Relaxed structures from a DFT study of interstitial O in amorphous In-Zn oxide (In:Zn = 1:2)

They can include metastable forms and reference structures, such as a clean host or a free molecule. Learned potentials proposed many of the starting structures, and made any amorphous part.

A periodic cell (In24O85Zn48), relaxed in r2SCAN:
157
Lattice="12.4378 0 0 0 12.4378 0 0 0 12.4378" pbc="T T T"
Zn 4.843 7.371 0.051
In 12.393 12.213 0.109
O 2.053 0.201 0.21
In 2.133 2.347 0.23
In 11.444 8.3 0.269
O 10.277 12.18 0.359
O 6.546 0.805 0.706
O 4.539 10.71 0.919
Zn 8.382 1.56 0.976
O 7.631 10.082 1.06
Zn 10.236 5.489 1.175
O 3.748 3.015 1.494
Zn 5.844 2.983 1.481
O 8.453 4.702 1.487
Zn 6.327 11.484 1.509
O 9.844 7.471 1.588
Zn 2.856 11.614 1.571
Zn 11.681 2.541 1.727
O 1.634 5.955 1.66
Zn 7.025 6.008 1.82
Zn 1.769 7.998 1.756
In 3.676 5.316 1.975
O 4.428 7.439 2.003
O 12.33 8.446 2.149
Zn 4.026 9.316 2.236
O 10.011 1.699 2.258
O 12.32 11.945 2.259
O 11.17 4.361 2.396
O 5.649 4.814 2.395
O 2.184 9.944 2.419
Zn 10.31 12.193 2.366
O 1.135 2.606 2.462
O 7.396 2.41 2.592
In 8.493 9.015 2.633
Zn 0.302 10.189 2.991
O 7.21 7.45 3.131
O 2.978 0.376 3.205
In 9.11 3.505 3.156
O 9.587 10.685 3.239
Zn 0.992 0.727 3.257
In 0.693 4.809 3.256
Zn 11.066 7.474 3.275
O 6.033 12.016 3.363
In 3.209 2.53 3.586
O 2.787 4.652 3.837
Zn 5.394 7.707 3.786
Zn 6.416 1.418 3.894
Zn 4.246 11.572 3.96
O 4.709 9.541 4.106
Zn 6.038 4.568 4.304
O 5.144 2.806 4.445
O 12.263 6.455 4.356
O 9.6 8.031 4.366
O 8.034 4.864 4.51
Zn 8.184 6.806 4.842
O 12.054 9.758 4.805
O 0.398 0.745 5.04
O 9.787 2.653 5.024
O 2.584 7.708 5.006
O 5.235 6.273 5.072
O 0.241 3.943 5.213
Zn 0.734 8.158 5.167
In 9.857 9.955 5.226
Zn 6.579 11.366 5.176
Zn 9.133 0.884 5.343
Zn 11.665 2.211 5.326
Zn 3.268 5.932 5.306
O 7.658 9.841 5.393
O 7.267 0.786 5.562
O 2.826 2.074 5.742
Zn 0 11.46 5.748
In 3.599 9.369 5.914
O 4.584 11.63 5.912
O 10.266 11.953 5.936
Zn 2.684 0.214 6.15
Zn 8.432 3.927 6.137
O 1.979 10.817 6.091
In 11.795 5.588 6.282
Zn 4.626 2.976 6.368
In 1.58 3.432 6.813
O 6.263 4.171 6.826
O 3.352 4.662 6.832
O 7.724 7.037 6.795
Zn 5.94 6.124 6.881
O 12.418 7.504 6.883
O 9.991 4.941 7.107
O 12.001 2.34 7.295
In 7.342 9.089 7.294
Zn 7.024 1.39 7.433
O 9.75 9.526 7.371
O 5.148 9.535 7.643
O 5.05 1.498 7.735
O 8.403 2.812 7.715
O 2.6 8.58 7.694
O 12.258 11.572 7.795
O 0.697 5.09 7.971
Zn 11.275 8.479 8.028
O 7.078 11.25 8.031
In 10.105 11.597 8.03
In 4.821 11.762 8.034
O 8.101 12.306 8.115
Zn 8.848 6.172 8.196
Zn 1.327 7.053 8.25
In 1.643 10.416 8.224
In 10.368 3.144 8.298
O 2.726 12.278 8.351
Zn 3.684 5.376 8.636
O 5.266 6.661 8.629
In 0.315 0.979 8.71
O 1.805 2.503 8.768
In 6.596 3.73 8.857
Zn 3.694 2.107 9.114
O 10.236 7.161 9.12
In 4.044 8.335 9.168
O 0.305 9.109 9.286
O 10.463 1.22 9.373
O 7.496 8.756 9.429
O 4.568 3.879 9.483
O 6.93 1.868 9.709
Zn 0.89 4.033 9.69
O 7.695 5.319 9.678
O 2.57 6.624 9.696
Zn 9.42 8.812 9.758
O 10.015 10.7 9.931
O 11.338 3.967 10.002
Zn 6.843 10.536 9.972
Zn 6.59 7.047 10.142
Zn 8.646 1.056 10.191
O 2.806 10.178 10.232
Zn 11.882 10.623 10.224
O 5.157 11.561 10.183
Zn 11.032 5.914 10.42
O 0.58 12.258 10.411
Zn 2.63 12.246 10.638
O 5.162 8.489 10.941
O 3.736 1.49 10.995
O 7.708 11.941 10.973
Zn 1.45 9.071 11.109
In 5.828 0.98 11.231
Zn 10.898 2.489 11.257
O 1.858 4.021 11.371
Zn 4.484 4.084 11.387
O 12.355 6.83 11.529
Zn 4.374 10.219 11.512
O 9.029 2.478 11.738
O 9.628 8.805 11.724
In 7.99 4.398 11.771
O 9.663 5.72 11.778
In 1.909 6.106 11.8
O 6.166 3.374 12.01
O 12.412 10.064 12.056
In 9.014 10.798 12.052
O 6.865 6.564 12.227
O 3.957 5.635 12.31
Zn 8.582 7.349 12.337
O 12.327 1.975 12.416
O 2.473 8.088 12.372

A periodic cell (In24O85Zn48), relaxed in HSE06:
157
Lattice="12.4378 0 0 0 12.4378 0 0 0 12.4378" pbc="T T T"
O 12.289 1.988 0.008
Zn 4.778 7.363 0.033
In 12.395 12.227 0.114
O 2.034 0.265 0.232
In 2.045 2.394 0.321
In 11.449 8.314 0.263
O 10.298 12.156 0.354
O 6.555 0.786 0.671
O 4.538 10.717 0.901
Zn 8.353 1.585 0.971
O 7.645 10.087 1.068
Zn 10.212 5.498 1.201
O 3.716 3.026 1.51
Zn 5.822 3.021 1.471
O 8.433 4.713 1.5
Zn 6.321 11.486 1.507
O 9.853 7.485 1.58
Zn 2.866 11.637 1.55
Zn 11.629 2.543 1.749
O 1.62 5.937 1.657
Zn 1.775 7.99 1.732
Zn 6.995 6.024 1.801
In 3.651 5.314 1.968
O 4.385 7.445 1.999
O 12.338 8.442 2.131
Zn 4.03 9.336 2.234
O 9.965 1.685 2.27
O 12.328 11.947 2.251
O 11.15 4.362 2.417
O 5.62 4.838 2.39
O 2.188 9.953 2.381
Zn 10.322 12.177 2.356
O 1.111 2.615 2.465
O 7.357 2.426 2.583
In 8.497 9.007 2.623
Zn 0.317 10.186 2.975
O 7.195 7.467 3.12
O 2.981 0.39 3.2
In 9.075 3.501 3.156
O 9.583 10.668 3.231
Zn 0.998 0.722 3.267
In 0.679 4.811 3.261
Zn 11.084 7.491 3.279
O 6.022 12.016 3.363
In 3.204 2.537 3.602
O 2.77 4.651 3.829
Zn 5.371 7.701 3.777
Zn 6.411 1.417 3.899
Zn 4.239 11.582 3.975
O 4.684 9.538 4.112
Zn 6.031 4.567 4.286
O 9.594 8.025 4.344
O 5.132 2.808 4.446
O 12.263 6.45 4.365
O 8.023 4.857 4.511
Zn 8.174 6.804 4.824
O 12.064 9.755 4.794
O 0.342 0.749 5.019
O 9.767 2.651 5.011
O 5.238 6.265 5.071
O 2.593 7.707 5.068
O 0.255 3.95 5.222
Zn 0.738 8.154 5.185
In 9.864 9.936 5.204
Zn 6.589 11.363 5.165
Zn 9.146 0.873 5.34
Zn 11.654 2.237 5.335
Zn 3.277 5.917 5.304
O 7.671 9.842 5.404
O 7.28 0.782 5.552
O 2.811 2.064 5.738
Zn 0.012 11.463 5.751
In 3.595 9.382 5.928
O 4.589 11.61 5.923
O 10.259 11.921 5.926
Zn 8.445 3.921 6.14
O 1.975 10.817 6.109
Zn 2.725 0.211 6.217
In 11.818 5.578 6.29
Zn 4.633 2.969 6.373
In 1.583 3.416 6.817
O 3.354 4.638 6.83
O 7.725 7.035 6.787
O 6.279 4.15 6.852
Zn 5.959 6.097 6.873
O 12.434 7.482 6.896
O 10.007 4.955 7.102
O 11.973 2.361 7.303
In 7.338 9.073 7.28
O 9.775 9.484 7.339
Zn 7.05 1.393 7.427
O 5.169 9.519 7.629
O 5.073 1.476 7.721
O 8.425 2.817 7.733
O 2.616 8.618 7.731
O 12.253 11.599 7.81
O 0.722 5.073 7.958
Zn 11.302 8.462 8.043
O 7.125 11.255 8.011
In 10.102 11.514 7.986
In 4.858 11.743 8.038
O 8.13 12.286 8.085
Zn 8.855 6.18 8.193
Zn 1.357 7.048 8.24
In 1.657 10.448 8.247
In 10.37 3.185 8.315
O 2.784 12.264 8.325
Zn 3.701 5.35 8.634
O 5.273 6.643 8.619
In 0.233 1.005 8.736
O 1.785 2.467 8.759
In 6.598 3.717 8.875
Zn 3.693 2.07 9.099
O 10.238 7.166 9.13
In 4.072 8.31 9.143
O 0.318 9.142 9.282
O 10.499 1.306 9.449
O 7.504 8.743 9.407
O 4.57 3.85 9.481
O 6.942 1.86 9.71
Zn 0.897 4.012 9.684
O 7.695 5.305 9.679
O 2.581 6.603 9.687
Zn 9.418 8.811 9.764
Zn 6.9 10.54 9.94
O 10.026 10.693 9.898
O 11.35 4 10.002
Zn 6.587 7.034 10.145
Zn 8.665 1.073 10.204
Zn 11.887 10.641 10.228
O 5.216 11.526 10.158
O 2.788 10.254 10.274
Zn 11.026 5.926 10.443
O 0.568 12.29 10.421
Zn 2.606 12.285 10.666
O 5.136 8.471 10.92
O 3.784 1.449 10.963
O 7.755 11.933 10.959
Zn 1.467 9.099 11.117
In 5.842 0.947 11.206
Zn 10.89 2.498 11.239
O 1.845 4.005 11.388
Zn 4.454 4.038 11.389
O 12.355 6.838 11.546
Zn 4.396 10.224 11.482
O 9.635 8.823 11.727
O 9.02 2.508 11.753
In 7.985 4.41 11.781
O 9.653 5.717 11.793
In 1.898 6.093 11.789
O 6.167 3.4 12.011
O 12.415 10.073 12.055
In 9.018 10.799 12.069
O 6.867 6.587 12.222
O 3.934 5.608 12.308
Zn 8.597 7.352 12.337
O 2.475 8.061 12.348

A periodic cell (In24O84Zn48), relaxed in r2SCAN:
156
Lattice="12.4378 0 0 0 12.4378 0 0 0 12.4378" pbc="T T T"
Zn 4.486 7.543 0.03
O 12.401 2.02 0.061
In 2.242 2.339 0.117
In 12.41 12.236 0.105
O 2.069 0.206 0.185
In 11.525 8.306 0.258
O 10.31 12.174 0.349
O 6.545 0.871 0.716
O 4.593 10.752 0.866
Zn 8.409 1.582 1.016
O 7.657 10.104 1.054
Zn 10.287 5.482 1.184
O 3.748 3.012 1.481
Zn 5.871 2.951 1.465
O 8.484 4.716 1.464
Zn 6.375 11.527 1.499
Zn 2.888 11.632 1.542
O 1.642 5.926 1.646
O 9.909 7.464 1.57
Zn 7.029 6.016 1.738
Zn 11.753 2.513 1.843
Zn 1.855 7.97 1.812
In 3.684 5.294 1.959
O 4.31 7.477 2.017
O 12.397 8.435 2.147
Zn 4.1 9.409 2.241
O 10.041 1.695 2.26
O 5.668 4.813 2.344
O 12.347 11.953 2.27
O 11.2 4.361 2.42
O 2.229 9.964 2.393
Zn 10.33 12.188 2.358
O 7.43 2.43 2.621
O 1.137 2.612 2.643
In 8.516 9.001 2.603
Zn 0.35 10.187 2.988
In 9.15 3.54 3.147
O 7.2 7.449 3.066
O 2.997 0.386 3.191
O 9.612 10.673 3.213
Zn 1.014 0.696 3.31
In 0.721 4.817 3.293
Zn 11.104 7.487 3.273
O 6.075 12.052 3.353
In 3.216 2.546 3.59
O 2.828 4.68 3.845
Zn 5.395 7.711 3.753
Zn 6.468 1.441 3.946
Zn 4.288 11.63 3.953
O 4.767 9.569 4.095
Zn 6.063 4.59 4.267
O 9.601 8.032 4.324
O 5.168 2.825 4.426
O 12.271 6.46 4.383
O 8.058 4.881 4.494
Zn 8.175 6.828 4.829
O 12.058 9.751 4.789
O 9.872 2.674 4.986
O 2.613 7.728 4.993
O 0.475 0.701 5.132
O 5.277 6.292 5.059
Zn 0.755 8.156 5.179
In 9.857 9.956 5.203
Zn 6.621 11.367 5.153
Zn 11.741 2.216 5.336
O 0.285 3.964 5.254
Zn 3.316 5.953 5.314
Zn 9.145 0.96 5.355
O 7.663 9.823 5.357
O 7.289 0.755 5.615
O 2.874 2.088 5.747
Zn 12.364 11.425 5.8
In 3.628 9.403 5.883
O 4.585 11.65 5.89
O 10.22 11.968 5.952
Zn 2.557 0.227 6.073
Zn 8.419 3.901 6.11
O 1.972 10.793 6.061
In 11.798 5.585 6.32
Zn 4.707 2.933 6.362
In 1.645 3.461 6.824
O 6.321 4.203 6.782
O 3.411 4.684 6.845
O 7.751 7.097 6.786
Zn 5.997 6.153 6.88
O 0.024 7.505 6.904
O 9.984 4.894 7.115
O 12.031 2.358 7.304
In 7.41 9.192 7.306
O 9.783 9.508 7.333
Zn 7.168 1.022 7.621
O 8.418 2.638 7.579
O 5.213 9.641 7.649
O 2.669 8.596 7.68
O 5.113 1.518 7.788
O 12.201 11.496 7.824
O 0.725 5.104 7.985
Zn 11.304 8.506 8.019
O 7.671 11.534 7.993
In 9.89 11.614 8.031
In 4.756 11.803 7.994
Zn 8.841 6.164 8.167
In 1.639 10.397 8.183
In 10.333 3.064 8.273
Zn 1.375 7.066 8.27
O 2.671 12.274 8.325
In 0.312 0.932 8.643
Zn 3.768 5.406 8.639
O 5.334 6.711 8.635
O 1.831 2.482 8.751
In 6.673 3.611 8.754
Zn 3.717 2.151 9.124
O 10.252 7.153 9.081
In 4.117 8.39 9.145
O 10.362 1.061 9.16
O 0.358 9.098 9.299
O 7.516 8.847 9.425
O 4.666 3.888 9.473
Zn 0.89 4.005 9.642
O 7.75 5.216 9.611
O 7.093 1.78 9.661
O 2.635 6.638 9.695
Zn 7.102 10.802 9.75
Zn 9.434 8.778 9.759
O 9.999 10.671 9.926
O 11.331 3.922 9.96
O 5.314 11.613 10.07
Zn 6.605 7.108 10.188
O 2.89 10.232 10.237
Zn 11.882 10.65 10.161
Zn 8.831 1.116 10.377
Zn 11.069 5.917 10.355
O 0.556 12.306 10.406
Zn 2.605 12.244 10.61
O 3.769 1.448 10.971
O 5.167 8.491 10.963
Zn 1.518 9.139 11.103
O 7.806 12.037 11.058
In 5.898 1.022 11.202
O 1.804 4.014 11.336
Zn 4.697 4.257 11.341
Zn 4.564 10.325 11.419
Zn 11.006 2.776 11.481
O 12.374 6.828 11.485
In 8.034 4.437 11.719
O 9.691 8.78 11.721
O 9.13 2.527 11.793
O 9.779 5.657 11.764
In 1.883 6.073 11.772
O 6.238 3.336 11.97
O 0.007 10.088 12.017
O 6.996 6.478 12.118
In 9.061 10.763 12.053
O 3.953 5.658 12.297
Zn 8.686 7.297 12.317
O 2.458 8.064 12.363

A periodic cell (In24O85Zn48, charge -1, net moment 1 μB), relaxed in HSE06:
157
Lattice="12.4378 0 0 0 12.4378 0 0 0 12.4378" pbc="T T T"
O 6.92 6.566 0.016
O 12.365 2.004 0.084
Zn 4.996 7.231 0.067
In 12.414 12.238 0.06
O 2.086 0.246 0.197
In 11.452 8.297 0.212
In 2.084 2.371 0.334
O 10.296 12.19 0.344
O 6.622 0.792 0.644
O 4.584 10.684 0.882
Zn 8.428 1.594 1.004
O 7.65 10.084 1.034
Zn 10.25 5.482 1.181
Zn 5.853 2.93 1.43
O 3.758 2.975 1.501
O 8.499 4.675 1.533
Zn 6.341 11.502 1.5
Zn 2.898 11.605 1.519
O 1.666 5.899 1.617
O 9.869 7.481 1.551
Zn 1.773 7.957 1.697
Zn 11.683 2.503 1.831
In 3.697 5.284 1.936
Zn 7.096 5.981 1.95
O 4.42 7.402 1.99
O 12.348 8.429 2.076
Zn 4.036 9.286 2.181
O 12.368 11.943 2.2
O 5.656 4.764 2.329
O 2.2 9.925 2.333
O 10.023 1.666 2.353
O 11.2 4.354 2.413
Zn 10.36 12.153 2.367
O 1.175 2.592 2.499
O 7.399 2.401 2.587
In 8.501 8.965 2.591
Zn 0.322 10.17 2.924
O 9.684 10.556 3.124
O 3.017 0.344 3.183
In 9.105 3.486 3.196
In 0.74 4.783 3.218
O 7.221 7.468 3.197
Zn 1.042 0.672 3.27
Zn 11.131 7.483 3.257
O 6.083 12.016 3.366
In 3.235 2.496 3.603
O 2.821 4.621 3.802
Zn 5.38 7.691 3.788
Zn 6.489 1.41 3.938
Zn 4.303 11.534 3.943
O 4.655 9.508 4.076
Zn 6.003 4.526 4.234
O 12.396 6.465 4.286
O 9.648 7.968 4.342
O 7.96 4.858 4.442
O 5.154 2.767 4.454
O 12.1 9.74 4.745
Zn 8.237 6.782 4.911
O 0.307 0.751 4.983
O 5.236 6.205 5.032
O 9.746 2.746 5.126
O 2.631 7.668 5.085
In 9.871 9.892 5.148
O 0.311 3.912 5.191
Zn 0.795 8.191 5.158
Zn 6.658 11.424 5.209
Zn 3.294 5.866 5.299
O 7.674 9.835 5.325
Zn 11.651 2.244 5.357
O 7.272 0.826 5.635
Zn 9.176 0.957 5.637
O 2.846 1.999 5.732
Zn 12.404 11.468 5.739
O 10.276 11.839 5.784
In 3.594 9.364 5.925
O 4.577 11.578 5.897
Zn 8.381 3.963 6.109
O 1.948 10.798 6.097
Zn 2.767 0.151 6.204
In 11.968 5.6 6.195
Zn 4.742 2.836 6.396
O 9.913 5.572 6.405
In 1.638 3.366 6.797
O 3.423 4.559 6.804
Zn 5.949 6.065 6.828
O 7.64 7.096 6.819
O 6.403 4.067 6.853
O 0.016 7.516 6.861
In 7.273 9.18 7.242
O 12.036 2.327 7.327
O 9.756 9.514 7.314
O 5.085 9.462 7.593
Zn 7.158 0.977 7.678
O 9.191 1.11 7.723
O 2.556 8.607 7.724
O 5.112 1.405 7.775
O 12.203 11.615 7.817
O 0.772 5.068 7.875
O 7.114 11.377 7.881
In 9.985 11.593 7.883
O 8.887 4.127 7.988
Zn 11.268 8.461 7.981
In 4.892 11.651 8.022
Zn 8.83 6.15 8.158
Zn 1.337 7.059 8.232
In 1.615 10.435 8.224
O 2.8 12.205 8.337
In 10.375 2.834 8.417
O 5.189 6.656 8.515
Zn 3.701 5.318 8.603
In 0.346 0.961 8.783
O 1.847 2.465 8.759
In 6.654 3.797 8.903
Zn 3.749 2.042 9.079
O 10.202 7.156 9.083
In 3.99 8.302 9.164
O 0.282 9.138 9.272
O 4.617 3.835 9.448
O 7.487 8.852 9.362
O 7.2 1.907 9.565
Zn 0.929 4.016 9.652
O 2.555 6.549 9.663
Zn 9.399 8.837 9.686
Zn 7.08 10.758 9.755
O 9.962 10.759 9.81
O 10.834 1.364 9.859
O 7.489 5.445 9.871
O 11.42 4.053 9.959
Zn 6.534 7.152 9.986
O 2.904 10.161 10.248
Zn 11.826 10.66 10.154
O 5.304 11.542 10.178
Zn 8.915 1.16 10.382
Zn 11.008 5.929 10.4
O 0.697 12.176 10.411
Zn 2.739 12.233 10.655
O 3.894 1.442 10.945
O 5.158 8.35 10.911
O 7.862 12.071 10.925
In 5.98 1.021 11.138
Zn 1.468 9.172 11.121
Zn 11.014 2.716 11.364
O 1.926 3.972 11.362
Zn 4.405 3.964 11.363
O 12.346 6.786 11.54
Zn 4.56 10.169 11.453
O 9.636 8.842 11.661
O 9.09 2.609 11.833
In 7.93 4.484 11.84
O 9.658 5.725 11.785
In 1.927 6.09 11.762
O 6.17 3.307 11.935
O 12.362 10.086 12.002
In 9.022 10.812 12.063
O 3.971 5.577 12.276
Zn 8.608 7.373 12.306
O 2.417 8.058 12.317

A periodic cell (In24O85Zn48, charge -2), relaxed in r2SCAN:
157
Lattice="12.4378 0 0 0 12.4378 0 0 0 12.4378" pbc="T T T"
In 2.318 2.32 0.019
O 0.034 1.988 0.07
Zn 4.985 7.35 0.137
In 12.436 12.241 0.077
O 2.118 0.166 0.176
O 6.872 6.719 0.188
In 11.464 8.294 0.207
O 10.288 12.208 0.351
O 6.619 0.735 0.678
O 4.582 10.657 0.9
Zn 8.453 1.504 1.034
O 7.639 10.042 1.022
Zn 10.265 5.495 1.148
O 3.736 2.934 1.494
Zn 5.825 2.86 1.496
O 8.517 4.671 1.536
O 9.895 7.465 1.535
Zn 6.348 11.45 1.512
O 1.687 5.89 1.583
Zn 2.889 11.588 1.553
Zn 1.822 7.938 1.717
Zn 11.763 2.512 1.803
In 3.711 5.245 1.909
Zn 7.1 5.957 2.001
O 4.368 7.399 2.045
O 12.386 8.436 2.067
Zn 4.054 9.294 2.242
O 12.366 11.938 2.228
O 5.665 4.716 2.34
O 10.093 1.677 2.355
O 11.208 4.363 2.371
O 2.213 9.916 2.382
Zn 10.358 12.171 2.382
O 7.438 2.345 2.587
In 8.489 8.939 2.6
O 1.131 2.592 2.66
Zn 0.332 10.167 2.934
O 9.656 10.588 3.105
O 2.983 0.318 3.21
In 9.135 3.472 3.195
In 0.755 4.765 3.206
Zn 11.156 7.462 3.22
Zn 0.999 0.68 3.315
O 7.24 7.429 3.257
O 6.071 12.007 3.36
In 3.188 2.486 3.59
O 2.839 4.632 3.802
Zn 5.409 7.674 3.818
Zn 6.485 1.402 3.942
Zn 4.289 11.546 3.954
O 4.717 9.515 4.104
O 0.014 6.493 4.239
Zn 5.994 4.501 4.273
O 9.676 8.016 4.272
O 5.133 2.734 4.431
O 7.936 4.805 4.407
O 12.094 9.761 4.749
Zn 8.423 6.691 4.922
O 5.214 6.189 5.037
O 2.638 7.688 5.048
O 0.35 0.753 5.078
O 9.759 2.743 5.144
Zn 0.804 8.208 5.127
In 9.869 9.911 5.132
O 0.289 3.924 5.193
Zn 6.646 11.404 5.189
Zn 3.275 5.883 5.291
O 7.675 9.839 5.314
Zn 11.65 2.242 5.371
O 7.239 0.8 5.647
Zn 9.143 0.977 5.626
O 2.857 2.013 5.761
Zn 12.376 11.462 5.764
O 10.249 11.862 5.793
In 3.604 9.37 5.926
O 4.57 11.595 5.903
Zn 8.508 4.06 6.138
In 11.89 5.637 6.135
O 1.937 10.802 6.086
Zn 2.714 0.164 6.187
O 9.878 5.619 6.15
Zn 4.728 2.827 6.383
In 1.609 3.395 6.792
O 6.383 4.066 6.779
O 3.398 4.585 6.802
Zn 5.971 6.068 6.811
O 7.646 7.111 6.788
O 0.021 7.551 6.835
In 7.283 9.175 7.243
O 11.968 2.372 7.348
O 9.742 9.499 7.312
O 5.096 9.493 7.615
Zn 7.138 0.977 7.694
O 9.146 1.161 7.704
O 2.554 8.598 7.702
O 5.109 1.422 7.806
Zn 9.083 6.217 7.83
O 12.155 11.597 7.822
O 0.711 5.098 7.872
O 7.196 11.366 7.926
In 9.888 11.604 7.893
Zn 11.297 8.503 7.976
In 4.884 11.674 8.025
O 8.745 4.211 8.164
Zn 1.346 7.029 8.184
In 1.596 10.428 8.209
O 2.78 12.205 8.339
In 10.285 2.882 8.443
O 5.211 6.671 8.495
Zn 3.716 5.322 8.589
In 0.299 0.976 8.76
O 1.822 2.477 8.752
In 6.702 3.766 8.823
O 10.224 7.148 9.049
Zn 3.723 2.096 9.109
In 3.987 8.306 9.167
O 0.272 9.142 9.288
O 4.63 3.829 9.426
O 7.483 8.818 9.385
O 7.191 1.875 9.604
Zn 0.871 4.058 9.607
O 2.571 6.564 9.637
Zn 9.405 8.814 9.672
Zn 7.05 10.723 9.798
O 9.941 10.748 9.82
O 10.798 1.35 9.854
O 11.36 4.044 9.973
Zn 6.536 7.143 10.008
Zn 11.81 10.69 10.144
O 2.891 10.131 10.231
O 5.279 11.56 10.189
O 6.947 5.263 10.284
Zn 8.905 1.124 10.41
Zn 10.994 5.924 10.39
O 0.681 12.188 10.394
Zn 2.716 12.163 10.61
O 5.162 8.381 10.918
O 3.793 1.407 10.955
O 7.84 12.045 10.952
Zn 1.441 9.142 11.105
In 5.947 1.039 11.178
Zn 5.014 4.457 11.209
O 1.773 4.02 11.314
Zn 11.086 2.664 11.374
O 12.341 6.795 11.5
Zn 4.531 10.18 11.47
O 9.642 8.812 11.641
O 9.609 5.738 11.749
In 1.938 6.08 11.74
O 9.157 2.53 11.881
In 8.003 4.349 11.907
O 6.206 3.185 12.032
O 12.354 10.1 11.993
In 9.036 10.789 12.069
O 4.021 5.641 12.251
Zn 8.562 7.39 12.309
O 2.419 8.066 12.312

A periodic cell (In24O85Zn48, charge -2), relaxed in HSE06:
157
Lattice="12.4378 0 0 0 12.4378 0 0 0 12.4378" pbc="T T T"
In 2.319 2.324 0.013
O 0.033 1.989 0.08
Zn 4.972 7.337 0.131
In 0.013 12.244 0.081
O 2.119 0.183 0.174
O 6.871 6.737 0.168
In 11.462 8.299 0.194
O 10.32 12.169 0.34
O 6.638 0.711 0.653
O 4.585 10.652 0.906
Zn 8.429 1.527 1.028
O 7.665 10.048 1.032
Zn 10.247 5.498 1.17
O 3.712 2.945 1.496
Zn 5.81 2.906 1.503
O 8.503 4.665 1.534
O 9.899 7.474 1.53
Zn 6.35 11.445 1.519
Zn 2.898 11.597 1.546
O 1.677 5.879 1.583
Zn 1.806 7.933 1.694
Zn 11.752 2.513 1.808
In 3.693 5.255 1.908
Zn 7.09 5.972 1.98
O 4.358 7.402 2.043
O 12.376 8.44 2.047
O 12.375 11.944 2.224
O 10.066 1.674 2.335
O 5.644 4.746 2.341
Zn 4.044 9.294 2.253
O 11.2 4.36 2.381
O 2.21 9.914 2.357
Zn 10.368 12.159 2.365
O 7.411 2.357 2.586
In 8.508 8.941 2.595
O 1.116 2.601 2.689
Zn 0.336 10.166 2.921
O 9.636 10.597 3.125
O 2.992 0.327 3.204
In 9.12 3.46 3.191
In 0.746 4.762 3.209
O 7.248 7.445 3.242
Zn 11.166 7.489 3.231
Zn 1.009 0.682 3.321
O 6.072 12.004 3.371
In 3.178 2.497 3.592
O 2.829 4.637 3.793
Zn 5.415 7.677 3.811
Zn 6.477 1.402 3.949
Zn 4.292 11.553 3.966
O 4.699 9.512 4.117
O 0.011 6.486 4.238
Zn 5.999 4.507 4.265
O 9.674 8.029 4.271
O 5.121 2.742 4.424
O 7.945 4.801 4.404
O 12.095 9.754 4.737
Zn 8.426 6.695 4.921
O 5.223 6.194 5.038
O 0.347 0.747 5.075
O 9.761 2.727 5.131
O 2.639 7.69 5.082
Zn 0.802 8.201 5.142
In 9.857 9.915 5.139
O 0.298 3.933 5.205
Zn 6.641 11.413 5.208
Zn 3.288 5.88 5.281
Zn 11.665 2.249 5.377
O 7.676 9.851 5.354
O 7.245 0.809 5.65
Zn 9.147 0.97 5.649
O 2.844 2.018 5.754
Zn 12.387 11.454 5.752
O 10.259 11.855 5.796
In 3.597 9.37 5.935
O 4.56 11.595 5.912
Zn 8.527 4.058 6.129
In 11.895 5.633 6.131
O 1.942 10.794 6.098
Zn 2.723 0.167 6.204
O 9.892 5.618 6.154
Zn 4.73 2.828 6.381
In 1.618 3.4 6.79
O 6.39 4.065 6.796
O 3.397 4.584 6.802
Zn 5.984 6.061 6.81
O 7.65 7.117 6.791
O 0.018 7.533 6.839
In 7.253 9.17 7.25
O 9.767 9.513 7.312
O 11.963 2.371 7.359
O 5.075 9.478 7.607
Zn 7.133 0.96 7.697
O 9.151 1.123 7.733
O 2.549 8.603 7.72
O 5.095 1.418 7.802
Zn 9.093 6.213 7.826
O 12.184 11.617 7.82
O 0.716 5.09 7.859
O 7.102 11.365 7.914
In 9.961 11.599 7.887
Zn 11.306 8.495 7.981
In 4.874 11.668 8.032
O 8.757 4.188 8.155
Zn 1.358 7.016 8.173
In 1.602 10.429 8.213
O 2.787 12.189 8.344
In 10.289 2.873 8.445
O 5.212 6.674 8.493
Zn 3.733 5.317 8.589
O 1.821 2.471 8.739
In 0.3 0.984 8.765
In 6.712 3.762 8.827
Zn 3.731 2.104 9.114
O 10.218 7.155 9.054
In 3.982 8.296 9.163
O 0.274 9.164 9.281
O 4.647 3.832 9.432
O 7.475 8.823 9.374
O 7.176 1.874 9.607
Zn 0.864 4.048 9.598
O 2.574 6.553 9.634
Zn 9.394 8.829 9.663
O 10.805 1.356 9.847
Zn 7.039 10.734 9.783
O 9.958 10.753 9.801
O 11.357 4.043 9.969
Zn 6.523 7.137 10.008
O 2.893 10.136 10.239
Zn 11.819 10.694 10.162
O 5.273 11.569 10.204
O 6.97 5.252 10.278
Zn 8.902 1.118 10.396
Zn 10.985 5.925 10.398
O 0.677 12.206 10.399
Zn 2.715 12.17 10.603
O 5.145 8.374 10.907
O 7.859 12.027 10.936
O 3.8 1.416 10.96
Zn 1.448 9.141 11.101
In 5.947 1.036 11.179
Zn 5.026 4.449 11.217
O 1.767 4.015 11.313
Zn 11.087 2.655 11.369
O 12.339 6.797 11.505
Zn 4.532 10.174 11.47
O 9.645 8.825 11.637
In 1.933 6.068 11.735
O 9.607 5.728 11.759
O 9.153 2.531 11.866
In 8.013 4.343 11.903
O 6.22 3.187 12.045
O 12.37 10.095 11.996
In 9.036 10.79 12.069
O 4.012 5.626 12.255
Zn 8.579 7.384 12.31
O 2.414 8.041 12.296
